Relaxed point defects in B12Si2Mg (Cmc21)

Each is one defect in a periodic cell, named by the atoms that it adds and removes. Nearby atoms may have rearranged, and its site needn't be the most stable one. Unless it was free, the lattice is the bulk crystal's, which may come from another functional.

One Si vacancy (B72Mg6Si11, charge +2), loosely relaxed in r2SCAN:
89
Lattice="6.0981 0 -8.421 -3.0491 -5.4988 -8.421 -3.0491 5.4988 -8.421" pbc="T T T"
Mg 0.008 -0.637 -22.546
B 0.001 1.087 -20.594
Si 0.004 -0.987 -20.082
B 0.989 2.316 -19.679
B 0.97 -3.211 -18.283
B 2.091 2.264 -18.274
Mg -0.03 0.804 -18.2
B 0 -1.674 -18.133
Si -3.035 -0.927 -17.847
B -3.069 1.034 -17.329
B -1.416 -1.905 -17.123
B 1.446 -1.871 -17.125
B 1.601 3.589 -17.133
B 1.308 -3.524 -16.616
B -1.652 1.854 -16.581
B 1.628 1.854 -16.586
B 3.048 4.247 -16.46
B -0.003 -1.078 -16.39
Si -0.013 0.96 -15.809
B 0.03 -3.903 -15.549
B -0.96 -2.335 -15.474
B 0.981 -2.313 -15.464
B -3.077 1.6 -15.543
B 3.049 1.604 -15.543
B 2.069 3.165 -15.462
B 2.086 -2.258 -14.071
B 4.008 -2.257 -14.062
B -0.969 3.195 -14.053
B 0.947 3.202 -14.052
B -4 -2.302 -14.048
B -2.087 -2.309 -14.043
Mg -0.057 -0.829 -13.974
B -0.006 1.672 -13.892
B 3.048 -3.662 -13.768
Si -0.011 -4.61 -13.614
Si -3.04 0.888 -13.614
Si 3.051 0.921 -13.598
B -3.04 -1.077 -13.118
B 3.049 -1.039 -13.106
B -0.006 4.424 -13.121
B -1.601 -3.624 -12.895
B 1.6 -3.616 -12.928
B -4.649 1.882 -12.926
B -1.45 1.883 -12.907
B 1.439 1.882 -12.915
B -4.453 -1.876 -12.383
B -1.631 -1.883 -12.37
B 1.631 -1.858 -12.377
B 4.469 -1.852 -12.368
B -1.421 3.622 -12.373
B 1.41 3.625 -12.394
B 0.001 1.086 -12.181
Si -0.007 -0.968 -11.602
B -3.043 -1.613 -11.353
B 3.047 -1.631 -11.375
B -0.002 3.878 -11.361
B -3.994 -3.18 -11.254
B 2.063 -3.178 -11.26
B -0.965 2.319 -11.27
B 0.974 2.329 -11.271
B -2.085 -3.187 -11.244
B -0.968 -3.211 -9.86
B 2.093 2.289 -9.862
B 0.948 -3.216 -9.844
Mg 0.01 0.854 -9.769
B -2.083 2.264 -9.847
B -0.001 -1.676 -9.688
B -3.042 3.793 -9.708
Mg -3.036 -4.675 -9.54
Si -3.047 -0.897 -9.421
Si 3.038 -0.941 -9.41
B 3.067 1.038 -8.924
B -3.045 1.077 -8.877
B -1.452 -1.878 -8.696
B 1.415 -1.909 -8.686
B -1.591 3.596 -8.708
B -1.317 -3.533 -8.185
B -1.627 1.859 -8.158
B 1.655 1.857 -8.172
B 0.002 -1.08 -7.958
Si 0.017 0.962 -7.394
B -0.973 -2.314 -7.042
B 0.965 -2.338 -7.04
B -2.064 3.164 -7.03
Mg 0.028 -0.835 -5.542
B 0.01 1.669 -5.465
B -1.433 1.879 -4.48
B 0.005 1.081 -3.737
Si 0.013 -0.943 -3.159

One Si vacancy (B72Mg6Si11, charge +4), loosely relaxed in r2SCAN:
89
Lattice="6.0981 0 -8.421 -3.0491 -5.4988 -8.421 -3.0491 5.4988 -8.421" pbc="T T T"
Mg 0.06 -0.831 -22.38
B 0.004 1.073 -20.593
Si -0.001 -0.992 -20.015
B 0.996 2.319 -19.677
B 1.003 -3.217 -18.278
B 2.075 2.288 -18.275
Mg -0.014 0.767 -18.197
B -0.002 -1.701 -18.12
Si -3.055 -0.899 -17.858
B -3.055 1.052 -17.348
B -1.46 -1.875 -17.134
B 1.454 -1.868 -17.124
B 1.811 3.456 -17.035
B 1.459 -3.608 -16.569
B -1.626 1.82 -16.575
B 1.633 1.819 -16.569
B -0.005 -1.116 -16.409
B 3.07 4.442 -16.363
Si 3.077 -4.513 -15.792
Si 0.004 0.94 -15.797
B -3.068 1.595 -15.555
B 0 -3.887 -15.545
B -0.99 -2.323 -15.477
B 0.976 -2.317 -15.467
B 3.073 1.593 -15.548
B 2.077 3.151 -15.423
B -2.101 -2.296 -14.051
B 2.076 -2.292 -14.079
B 4.011 -2.299 -14.079
B -3.997 -2.3 -14.049
Mg -0.105 -0.838 -13.984
B -0.953 3.193 -14.047
B 0.945 3.19 -14.034
B 3.05 -3.817 -13.875
B -0.006 1.663 -13.882
Si -0.011 -4.601 -13.597
Si -3.046 0.891 -13.612
Si 3.047 0.924 -13.596
B 3.049 -1.057 -13.177
B -3.046 -1.067 -13.119
B -0.001 4.43 -13.125
B -1.599 -3.613 -12.918
B 1.599 -3.623 -12.923
B -4.646 1.872 -12.917
B -1.456 1.879 -12.913
B 1.433 1.872 -12.9
B -4.455 -1.874 -12.375
B -1.629 -1.873 -12.384
B 1.595 -1.865 -12.414
B 4.506 -1.868 -12.413
B -1.423 3.626 -12.386
B 1.408 3.624 -12.378
B -0.015 1.091 -12.172
B 3.052 -1.806 -11.633
Si -0.003 -0.944 -11.601
B -3.039 -1.607 -11.36
B -0.01 3.895 -11.363
B -3.99 -3.168 -11.27
B -2.054 -3.157 -11.275
B 2.065 -3.178 -11.263
B -0.989 2.346 -11.278
B 0.951 2.327 -11.266
B -0.939 -3.187 -9.869
B 0.971 -3.215 -9.853
B -2.113 2.315 -9.854
B 2.045 2.288 -9.867
Mg -2.928 -4.633 -9.779
Mg -0.136 0.856 -9.782
B 0.007 -1.643 -9.708
B -3.056 3.865 -9.697
Si -3.044 -0.899 -9.436
B -3.041 1.054 -8.92
B 3.051 1.352 -8.811
B -1.439 -1.869 -8.712
B -1.607 3.632 -8.695
B 1.237 -2.043 -8.624
B -1.385 -3.601 -8.192
B -1.665 1.899 -8.181
B 1.592 1.885 -8.158
B -0.019 -1.055 -7.962
Si -0.025 0.985 -7.383
B -0.979 -2.326 -7.06
B 0.981 -2.355 -7.008
B -2.054 3.167 -7.039
Mg 0.039 -0.812 -5.555
B 0.003 1.678 -5.464
B -1.436 1.884 -4.482
B 0.013 1.09 -3.757
Si 0.013 -0.941 -3.176

One Si vacancy (B72Mg6Si11, charge -2), loosely relaxed in r2SCAN:
89
Lattice="6.0981 0 -8.421 -3.0491 -5.4988 -8.421 -3.0491 5.4988 -8.421" pbc="T T T"
Mg 0.298 -0.664 -22.455
B -0.005 1.12 -20.648
Si -0.02 -0.938 -20.038
B 0.939 2.38 -19.709
B 0.932 -3.102 -18.245
Mg 0.008 0.894 -18.186
B 2.04 2.285 -18.247
B -0.003 -1.571 -18.088
Si -3.098 -0.883 -17.811
B -3.042 1.071 -17.336
B -1.465 -1.802 -17.098
B 1.455 -1.821 -17.111
B 1.526 3.488 -17.022
B 1.393 -3.561 -16.594
B -1.616 1.838 -16.561
B 1.629 1.835 -16.545
B -0.001 -1.037 -16.364
B 2.967 4.421 -16.394
Si 3.043 -4.51 -16.009
Si 0.002 0.954 -15.763
B -3.043 1.614 -15.557
B -0.012 -3.812 -15.549
B -0.973 -2.273 -15.452
B 0.966 -2.289 -15.474
B 3.046 1.621 -15.536
B 2.07 3.172 -15.412
B 2.088 -2.286 -14.102
B 4.019 -2.293 -14.104
B 3.043 -3.8 -13.983
B -4.009 -2.305 -14.043
B -2.102 -2.276 -14.033
Mg 0.032 -0.835 -13.954
B -0.95 3.195 -14.017
B 0.956 3.204 -14.004
B 0.003 1.675 -13.839
Si -0.009 -4.579 -13.62
Si -3.046 0.917 -13.602
Si 3.048 0.913 -13.615
B 3.054 -1.071 -13.197
B -3.069 -1.066 -13.099
B 0.002 4.434 -13.092
B -1.62 -3.609 -12.899
B 1.607 -3.592 -12.947
B -4.666 1.904 -12.944
B -1.443 1.882 -12.864
B 1.438 1.884 -12.857
B -1.665 -1.883 -12.358
B 1.621 -1.853 -12.425
B 4.476 -1.846 -12.427
B -4.469 -1.885 -12.349
B -1.41 3.62 -12.347
B 1.405 3.623 -12.34
B -0.01 1.09 -12.103
Si -0.067 -0.943 -11.578
B 3.042 -1.534 -11.465
B 2.116 -3.126 -11.297
B -3.053 -1.63 -11.323
B -0.016 3.875 -11.316
B -4.009 -3.185 -11.212
B -2.072 -3.19 -11.216
B -0.987 2.311 -11.197
B 0.941 2.33 -11.188
Mg 1.74 0.036 -10.163
Mg 4.236 -0.175 -9.953
B -0.911 -3.197 -9.866
B 1.018 -3.216 -9.835
B -2.137 2.297 -9.838
B 2.089 2.425 -9.808
B 0.112 -1.677 -9.685
B -3.14 3.813 -9.677
Si -3.004 -0.887 -9.395
B -3.05 1.065 -8.896
B 3.02 1.236 -8.867
B -1.357 -1.855 -8.723
B -1.681 3.642 -8.7
B 1.54 -1.988 -8.634
B -1.374 -3.598 -8.201
B -1.669 1.9 -8.172
B 1.625 1.96 -8.152
B 0.086 -1.065 -7.984
Si -0.004 0.995 -7.555
B -0.92 -2.321 -7.073
B 1.001 -2.337 -7.016
B -2.117 3.169 -7.042
Mg -0.018 -0.746 -5.587
B -0.001 1.678 -5.504
B -1.434 1.884 -4.471
B 0.001 1.098 -3.72
Si 0.038 -0.92 -3.174

One Si vacancy (B72Mg6Si11, charge -4), loosely relaxed in r2SCAN:
89
Lattice="6.0981 0 -8.421 -3.0491 -5.4988 -8.421 -3.0491 5.4988 -8.421" pbc="T T T"
Mg 0.081 -0.744 -22.469
B 0.011 1.126 -20.645
Si 0.016 -0.915 -20.039
B 0.971 2.39 -19.709
B 0.965 -3.116 -18.267
Mg 0.025 0.953 -18.195
B 2.142 2.29 -18.243
B 0.025 -1.563 -18.095
Si -3.055 -0.869 -17.828
B -3.047 1.082 -17.338
B -1.434 -1.777 -17.111
B 1.462 -1.822 -17.123
B 1.755 3.506 -17.042
B 1.415 -3.575 -16.609
B -1.623 1.902 -16.592
B 1.71 1.851 -16.559
B 0.017 -1.019 -16.37
B 3.094 4.384 -16.393
Si 3.052 -4.552 -16.009
Si 0.03 1.002 -15.794
B 0.002 -3.794 -15.569
B -3.033 1.63 -15.566
B -0.964 -2.251 -15.461
B 0.988 -2.287 -15.487
B 3.111 1.603 -15.536
B 2.169 3.15 -15.438
B -3.983 -2.292 -14.052
B 2.103 -2.296 -14.108
B 4.016 -2.295 -14.092
B 3.061 -3.823 -13.987
B -2.087 -2.267 -14.036
Mg 0.062 -0.794 -13.986
B -0.951 3.222 -14.039
B 1.006 3.222 -14.024
B 0.027 1.711 -13.875
Si 0 -4.569 -13.634
Si -3.031 0.929 -13.616
Si 3.075 0.912 -13.613
B 3.053 -1.073 -13.178
B -3.047 -1.053 -13.11
B 0.014 4.445 -13.113
B 1.624 -3.606 -12.964
B -1.609 -3.602 -12.898
B -4.655 1.91 -12.946
B -1.417 1.903 -12.888
B 1.464 1.901 -12.886
B -4.453 -1.867 -12.373
B -1.655 -1.874 -12.366
B 1.621 -1.872 -12.443
B 4.475 -1.837 -12.414
B -1.417 3.645 -12.359
B 1.429 3.646 -12.355
B 0.022 1.102 -12.147
Si -0.045 -0.97 -11.617
B 3.012 -1.548 -11.462
B 2.094 -3.126 -11.308
B -3.046 -1.621 -11.341
B -0.001 3.897 -11.342
B -4.008 -3.169 -11.225
B -2.09 -3.192 -11.222
B -0.943 2.317 -11.217
B 0.963 2.36 -11.22
B -0.968 -3.22 -9.86
Mg 1.291 0.295 -9.928
B 0.967 -3.191 -9.843
B -2.044 2.275 -9.838
B 2.123 2.451 -9.824
B 0.005 -1.717 -9.693
B -3.028 3.802 -9.681
Si -3.009 -0.89 -9.405
Mg 3.322 -0.851 -9.361
B -2.982 1.053 -8.903
B 3.038 1.252 -8.901
B -1.432 -1.9 -8.719
B 1.418 -1.868 -8.708
B -1.579 3.606 -8.705
B -1.4 -3.624 -8.183
B -1.599 1.878 -8.166
B 1.645 1.981 -8.158
B -0.001 -1.093 -7.985
Si 0.013 0.972 -7.508
B -0.958 -2.322 -7.067
B 0.974 -2.308 -7.06
B -2.03 3.167 -7.037
Mg 0.005 -0.791 -5.548
B 0.022 1.681 -5.492
B -1.415 1.893 -4.481
B 0.005 1.104 -3.73
Si -0.002 -0.885 -3.123

One Si vacancy (B72Mg6Si11, charge +1, atomic moments summing to 0.6 μB), loosely relaxed in r2SCAN:
89
Lattice="6.0981 0 -8.421 -3.0491 -5.4988 -8.421 -3.0491 5.4988 -8.421" pbc="T T T"
Mg 0.027 -0.546 -22.614
B -0.001 1.098 -20.582
Si 0.003 -0.973 -20.094
B 0.976 2.323 -19.67
B 0.962 -3.212 -18.284
B 2.084 2.266 -18.273
Mg -0.032 0.802 -18.21
B -0.002 -1.677 -18.14
Si -3.037 -0.928 -17.848
B -3.065 1.035 -17.33
B -1.416 -1.906 -17.124
B 1.444 -1.879 -17.126
B 1.603 3.594 -17.139
B 1.317 -3.536 -16.621
B -1.655 1.853 -16.576
B 1.629 1.863 -16.584
B 3.048 4.271 -16.485
B 0.001 -1.084 -16.39
Si -0.009 0.957 -15.811
B 0.032 -3.905 -15.544
B -0.957 -2.336 -15.473
B 0.99 -2.328 -15.461
B -3.082 1.591 -15.539
B 3.051 1.617 -15.544
B 2.079 3.182 -15.466
B 2.099 -2.297 -14.054
B -0.97 3.199 -14.052
B 0.951 3.211 -14.056
B -4.001 -2.293 -14.049
B -2.083 -2.303 -14.039
B 3.993 -2.296 -14.042
Mg -0.013 -0.839 -13.975
B -0.004 1.678 -13.897
B 3.049 -3.762 -13.819
Si 0.003 -4.599 -13.597
Si -3.056 0.898 -13.598
Si 3.052 0.912 -13.603
B -3.041 -1.071 -13.114
B 3.048 -1.057 -13.107
B -0.006 4.428 -13.121
B -1.602 -3.623 -12.897
B 1.603 -3.613 -12.899
B -4.655 1.886 -12.895
B -1.447 1.882 -12.914
B 1.442 1.887 -12.921
B -4.455 -1.871 -12.382
B -1.629 -1.877 -12.367
B 1.631 -1.871 -12.372
B 4.466 -1.867 -12.361
B -1.42 3.626 -12.374
B 1.413 3.628 -12.397
B 0.003 1.087 -12.187
Si 0.002 -0.963 -11.592
B -3.044 -1.612 -11.351
B 3.046 -1.618 -11.353
B 0.001 3.876 -11.363
B -3.998 -3.179 -11.254
B 2.075 -3.167 -11.252
B -0.965 2.318 -11.276
B 0.976 2.329 -11.275
B -2.084 -3.183 -11.244
B -0.961 -3.211 -9.861
B -2.084 2.26 -9.852
B 2.092 2.287 -9.86
B 0.958 -3.208 -9.835
Mg 0.013 0.851 -9.776
B 0.002 -1.675 -9.683
B -3.044 3.784 -9.719
Mg -3.046 -4.685 -9.539
Si -3.049 -0.898 -9.416
Si 3.039 -0.925 -9.416
B 3.066 1.04 -8.914
B -3.047 1.078 -8.878
B -1.45 -1.885 -8.696
B 1.418 -1.904 -8.676
B -1.594 3.597 -8.719
B -1.327 -3.543 -8.193
B -1.625 1.865 -8.16
B 1.654 1.855 -8.169
B -0.005 -1.085 -7.953
Si 0.014 0.956 -7.379
B -0.986 -2.331 -7.038
B 0.958 -2.342 -7.034
B -2.068 3.179 -7.037
Mg -0.017 -0.844 -5.538
B 0.009 1.676 -5.463
B -1.435 1.886 -4.482
B 0.005 1.084 -3.737
Si 0.006 -0.943 -3.164

One Si vacancy (B72Mg6Si11, charge +3, atomic moments summing to 0.5 μB), loosely relaxed in r2SCAN:
89
Lattice="6.0981 0 -8.421 -3.0491 -5.4988 -8.421 -3.0491 5.4988 -8.421" pbc="T T T"
Mg 0.034 -0.838 -22.386
B 0.004 1.074 -20.599
Si 0 -0.992 -20.021
B 0.995 2.316 -19.678
B 0.991 -3.222 -18.274
B 2.067 2.292 -18.267
Mg -0.017 0.782 -18.194
B -0.002 -1.703 -18.12
Si -3.063 -0.903 -17.845
B -3.042 1.057 -17.344
B -1.459 -1.882 -17.133
B 1.453 -1.876 -17.125
B 1.706 3.506 -17.057
B 1.447 -3.617 -16.572
B -1.619 1.844 -16.581
B 1.626 1.84 -16.574
B -0.006 -1.116 -16.41
B 3.04 4.433 -16.368
Si 3.072 -4.514 -15.803
Si 0.003 0.946 -15.802
B -3.052 1.605 -15.557
B -0.004 -3.89 -15.543
B -0.987 -2.326 -15.478
B 0.973 -2.32 -15.469
B 3.056 1.6 -15.549
B 2.068 3.157 -15.438
B -4.004 -2.296 -14.051
B -2.101 -2.296 -14.052
B 2.079 -2.293 -14.079
B 4.019 -2.294 -14.08
Mg -0.097 -0.839 -13.985
B -0.953 3.194 -14.05
B 0.943 3.194 -14.037
B 3.054 -3.816 -13.884
B -0.006 1.664 -13.883
Si -0.006 -4.604 -13.602
Si -3.045 0.896 -13.615
Si 3.047 0.921 -13.604
B 3.05 -1.058 -13.169
B -3.046 -1.065 -13.118
B -0.004 4.429 -13.117
B -1.6 -3.614 -12.918
B 1.603 -3.625 -12.926
B -4.646 1.874 -12.919
B -1.455 1.879 -12.913
B 1.432 1.872 -12.9
B -4.454 -1.874 -12.373
B -1.628 -1.874 -12.383
B 1.601 -1.869 -12.41
B 4.501 -1.868 -12.408
B -1.424 3.624 -12.382
B 1.405 3.621 -12.374
B -0.015 1.088 -12.173
B 3.052 -1.791 -11.6
Si 0 -0.949 -11.595
B -3.038 -1.608 -11.356
B -0.013 3.888 -11.355
B -3.993 -3.172 -11.268
B -2.051 -3.159 -11.272
B 2.066 -3.185 -11.267
B -0.992 2.34 -11.273
B 0.951 2.322 -11.262
B -0.928 -3.187 -9.863
B 2.054 2.279 -9.862
Mg -2.938 -4.638 -9.775
B 0.981 -3.211 -9.846
Mg -0.129 0.847 -9.778
B -2.124 2.314 -9.848
B 0.037 -1.649 -9.7
B -3.083 3.859 -9.688
Si -3.036 -0.901 -9.425
B -3.052 1.058 -8.915
B 3.049 1.287 -8.816
B -1.419 -1.866 -8.712
B -1.625 3.634 -8.695
B 1.356 -1.988 -8.65
B -1.381 -3.606 -8.187
B -1.666 1.892 -8.174
B 1.596 1.878 -8.158
B 0.015 -1.063 -7.968
Si -0.022 0.978 -7.384
B -0.959 -2.323 -7.061
B 0.99 -2.344 -7.026
B -2.072 3.169 -7.042
Mg 0.057 -0.816 -5.563
B 0 1.68 -5.468
B -1.438 1.884 -4.482
B 0.013 1.09 -3.759
Si 0.009 -0.944 -3.17

One Si vacancy (B72Mg6Si11, charge -1, atomic moments summing to 0.6 μB), loosely relaxed in r2SCAN:
89
Lattice="6.0981 0 -8.421 -3.0491 -5.4988 -8.421 -3.0491 5.4988 -8.421" pbc="T T T"
Mg 0.25 -0.69 -22.44
B -0.001 1.135 -20.623
Si -0.019 -0.948 -20.034
B 0.943 2.406 -19.696
B 2.042 2.309 -18.253
B 0.948 -3.136 -18.236
Mg 0.009 0.882 -18.198
B -0.005 -1.623 -18.097
Si -3.091 -0.889 -17.818
B -3.034 1.069 -17.339
B -1.467 -1.836 -17.099
B 1.456 -1.844 -17.109
B 1.586 3.535 -17.033
B 1.415 -3.579 -16.569
B -1.619 1.853 -16.564
B 1.619 1.864 -16.557
B -0.003 -1.062 -16.382
B 2.997 4.433 -16.389
Si 3.066 -4.514 -15.991
Si 0.001 0.96 -15.776
B -3.045 1.612 -15.554
B -0.009 -3.823 -15.515
B 0.971 -2.298 -15.465
B 3.039 1.63 -15.545
B -0.978 -2.284 -15.447
B 2.075 3.185 -15.416
B 2.089 -2.285 -14.094
B 4.013 -2.296 -14.102
B 3.045 -3.802 -13.961
B -4.008 -2.304 -14.043
B -2.106 -2.279 -14.029
Mg 0.027 -0.828 -13.954
B -0.952 3.198 -14.022
B 0.956 3.207 -14.009
B 0 1.673 -13.849
Si -0.001 -4.581 -13.59
Si -3.055 0.916 -13.597
Si 3.045 0.919 -13.625
B 3.055 -1.063 -13.21
B -3.072 -1.068 -13.094
B 0.008 4.431 -13.089
B -1.62 -3.611 -12.896
B 1.609 -3.579 -12.927
B -4.663 1.915 -12.928
B -1.445 1.879 -12.872
B 1.436 1.877 -12.868
B -1.668 -1.888 -12.357
B 1.622 -1.834 -12.42
B 4.483 -1.834 -12.431
B -1.398 3.612 -12.354
B -4.471 -1.892 -12.347
B 1.408 3.613 -12.341
B -0.018 1.084 -12.113
Si -0.082 -0.94 -11.581
B 3.054 -1.493 -11.478
B 2.12 -3.097 -11.28
B -3.056 -1.635 -11.32
B -0.009 3.865 -11.316
B -3.996 -3.201 -11.219
B -2.072 -3.195 -11.215
B -0.987 2.305 -11.203
B 0.934 2.308 -11.197
Mg 1.729 0.013 -10.181
Mg 4.36 -0.025 -10.101
B -0.919 -3.204 -9.868
B 1.012 -3.2 -9.833
B -2.135 2.297 -9.845
B 2.071 2.375 -9.808
B 0.082 -1.67 -9.687
B -3.123 3.834 -9.683
Si -3.014 -0.889 -9.396
B -3.064 1.073 -8.904
B 3.032 1.239 -8.795
B -1.38 -1.865 -8.719
B -1.665 3.639 -8.698
B 1.469 -1.97 -8.625
B -1.374 -3.601 -8.203
B -1.675 1.902 -8.179
B 1.611 1.932 -8.132
B 0.05 -1.065 -7.977
Si -0.028 0.982 -7.543
B -0.935 -2.33 -7.068
B 0.985 -2.333 -7.009
B -2.108 3.17 -7.041
Mg -0.046 -0.743 -5.594
B -0.002 1.676 -5.504
B -1.436 1.878 -4.476
B 0.008 1.089 -3.725
Si 0.069 -0.933 -3.187

One Si vacancy (B72Mg6Si11, charge -3, atomic moments summing to 0.6 μB), loosely relaxed in r2SCAN:
89
Lattice="6.0981 0 -8.421 -3.0491 -5.4988 -8.421 -3.0491 5.4988 -8.421" pbc="T T T"
Mg -0.021 -0.754 -22.447
B 0 1.126 -20.635
Si 0.005 -0.925 -20.03
B 0.957 2.384 -19.707
B 2.075 2.296 -18.258
B 0.937 -3.095 -18.243
Mg -0.003 0.935 -18.182
B -0.005 -1.57 -18.086
Si -3.082 -0.884 -17.815
B -3.056 1.065 -17.331
B -1.457 -1.809 -17.105
B 1.45 -1.811 -17.111
B 1.596 3.548 -17.079
B 1.408 -3.553 -16.587
B -1.637 1.859 -16.564
B 1.639 1.867 -16.572
B -0.001 -1.03 -16.364
B 3.018 4.411 -16.403
Si 3.047 -4.527 -15.991
Si 0.003 0.975 -15.778
B 3.053 1.63 -15.551
B -0.003 -3.801 -15.549
B -0.972 -2.27 -15.454
B 0.972 -2.28 -15.471
B -3.053 1.609 -15.55
B 2.084 3.174 -15.458
B 2.091 -2.289 -14.094
B 4.004 -2.306 -14.101
B 3.041 -3.82 -13.97
B -4.012 -2.284 -14.044
B -2.097 -2.272 -14.029
Mg 0.026 -0.817 -13.951
B -0.963 3.211 -14.026
B 0.96 3.214 -14.022
B 0.004 1.695 -13.859
Si -0.007 -4.568 -13.62
Si -3.049 0.915 -13.601
Si 3.052 0.921 -13.625
B 3.058 -1.071 -13.195
B -3.057 -1.061 -13.092
B 0.006 4.443 -13.102
B -1.62 -3.605 -12.895
B 1.61 -3.587 -12.935
B -4.664 1.902 -12.94
B -1.436 1.893 -12.875
B 1.442 1.891 -12.875
B -4.465 -1.873 -12.358
B 1.629 -1.84 -12.414
B 4.482 -1.85 -12.428
B -1.397 3.624 -12.354
B -1.653 -1.88 -12.349
B 1.416 3.63 -12.349
B 0.002 1.1 -12.124
Si -0.049 -0.919 -11.573
B 3.06 -1.529 -11.453
B 2.108 -3.114 -11.288
B -3.05 -1.628 -11.324
B 0 3.88 -11.326
B -4.009 -3.181 -11.219
B -2.087 -3.197 -11.214
B -0.959 2.312 -11.206
B 0.962 2.326 -11.2
Mg 4.31 -0.127 -9.965
B -0.953 -3.219 -9.856
Mg 1.833 -0.186 -9.936
B 0.979 -3.21 -9.827
B -2.094 2.289 -9.842
B 2.096 2.407 -9.818
B 0.04 -1.709 -9.675
B -3.084 3.801 -9.685
Si -3.017 -0.886 -9.392
B -3.035 1.072 -8.904
B 3.045 1.246 -8.867
B -1.412 -1.885 -8.715
B -1.638 3.627 -8.703
B 1.452 -1.961 -8.643
B -1.398 -3.621 -8.186
B -1.646 1.894 -8.17
B 1.634 1.95 -8.156
B 0.025 -1.097 -7.976
Si -0.003 0.978 -7.551
B -0.956 -2.334 -7.065
B 0.963 -2.335 -7.023
B -2.088 3.181 -7.043
Mg -0.059 -0.749 -5.603
B 0.001 1.684 -5.505
B -1.433 1.893 -4.482
B -0.001 1.099 -3.73
Si 0.055 -0.924 -3.185

One B vacancy (B71Mg6Si12, charge +1), loosely relaxed in r2SCAN:
89
Lattice="6.0981 0 -8.421 -3.0491 -5.4988 -8.421 -3.0491 5.4988 -8.421" pbc="T T T"
Mg -0.049 -0.8 -22.386
B -0.002 1.094 -20.608
Si 0.016 -0.964 -20.016
B 0.935 2.354 -19.689
B 0.959 -3.198 -18.265
B 2.023 2.34 -18.289
Mg 0.014 0.845 -18.201
B 0.011 -1.663 -18.112
Si -3.064 -0.943 -17.822
B -3.05 1.043 -17.308
B -1.428 -1.85 -17.144
B 1.428 -1.893 -17.103
B 1.603 3.635 -17.128
B 1.382 -3.641 -16.588
B -1.61 1.863 -16.586
B 1.718 1.862 -16.614
B 0.008 -1.074 -16.386
B 3.018 4.45 -16.367
Si 3.027 -4.517 -15.807
Si 0.065 0.962 -15.796
B 3.184 1.71 -15.656
B -0.064 -3.898 -15.57
B -0.977 -2.297 -15.486
B 0.957 -2.329 -15.464
B -3.036 1.598 -15.55
B 2.093 3.215 -15.481
B 2.076 -2.289 -14.063
B 4.002 -2.301 -14.053
B -0.946 3.199 -14.05
B 0.964 3.201 -14.055
B -4.003 -2.274 -14.048
B -2.088 -2.283 -14.042
Mg -0.066 -0.821 -13.971
B 3.049 -3.813 -13.896
B 0.015 1.676 -13.889
Si -0.007 -4.598 -13.599
Si -3.047 0.906 -13.601
Si 3.116 0.916 -13.641
B -3.036 -1.062 -13.099
B 3.059 -1.057 -13.141
B 0.013 4.432 -13.113
B -1.587 -3.605 -12.888
B 1.605 -3.605 -12.925
B -4.656 1.885 -12.906
B -1.425 1.873 -12.909
B 1.465 1.88 -12.929
B -4.445 -1.869 -12.366
B -1.611 -1.865 -12.361
B 1.637 -1.859 -12.394
B 4.458 -1.87 -12.374
B -1.399 3.623 -12.382
B 1.427 3.619 -12.376
B 0.021 1.084 -12.159
Si 0.04 -0.949 -11.582
B 3.036 -1.595 -11.367
B 0.014 3.866 -11.355
B -3.997 -3.164 -11.255
B 2.074 -3.164 -11.279
B -3.03 -1.621 -11.345
B -0.941 2.336 -11.265
B -2.054 -3.164 -11.246
B 0.995 2.308 -11.244
B -2.197 2.297 -9.943
B 2.103 2.307 -9.889
Mg -3.052 -4.669 -9.768
B -0.946 -3.213 -9.838
B 0.962 -3.227 -9.841
B 0.022 -1.702 -9.692
Mg -0.752 0.614 -9.678
B -3.041 3.821 -9.673
Si -3.07 -0.916 -9.407
Si 3.042 -0.894 -9.424
B -3.045 1.087 -9.046
B 3.028 1.07 -8.941
B -1.428 -1.877 -8.704
B 1.458 -1.897 -8.705
B -1.654 3.611 -8.634
B -1.41 -3.63 -8.159
B 1.627 1.959 -8.245
B 0.022 -1.114 -7.957
Si 0.351 0.847 -7.284
B -0.96 -2.34 -7.054
B 0.995 -2.346 -7.038
B -2.088 3.265 -7.005
Mg -0.082 -0.93 -5.502
B 0.031 1.686 -5.452
B -1.411 1.887 -4.483
B 0.024 1.092 -3.741
Si 0.026 -0.98 -3.164
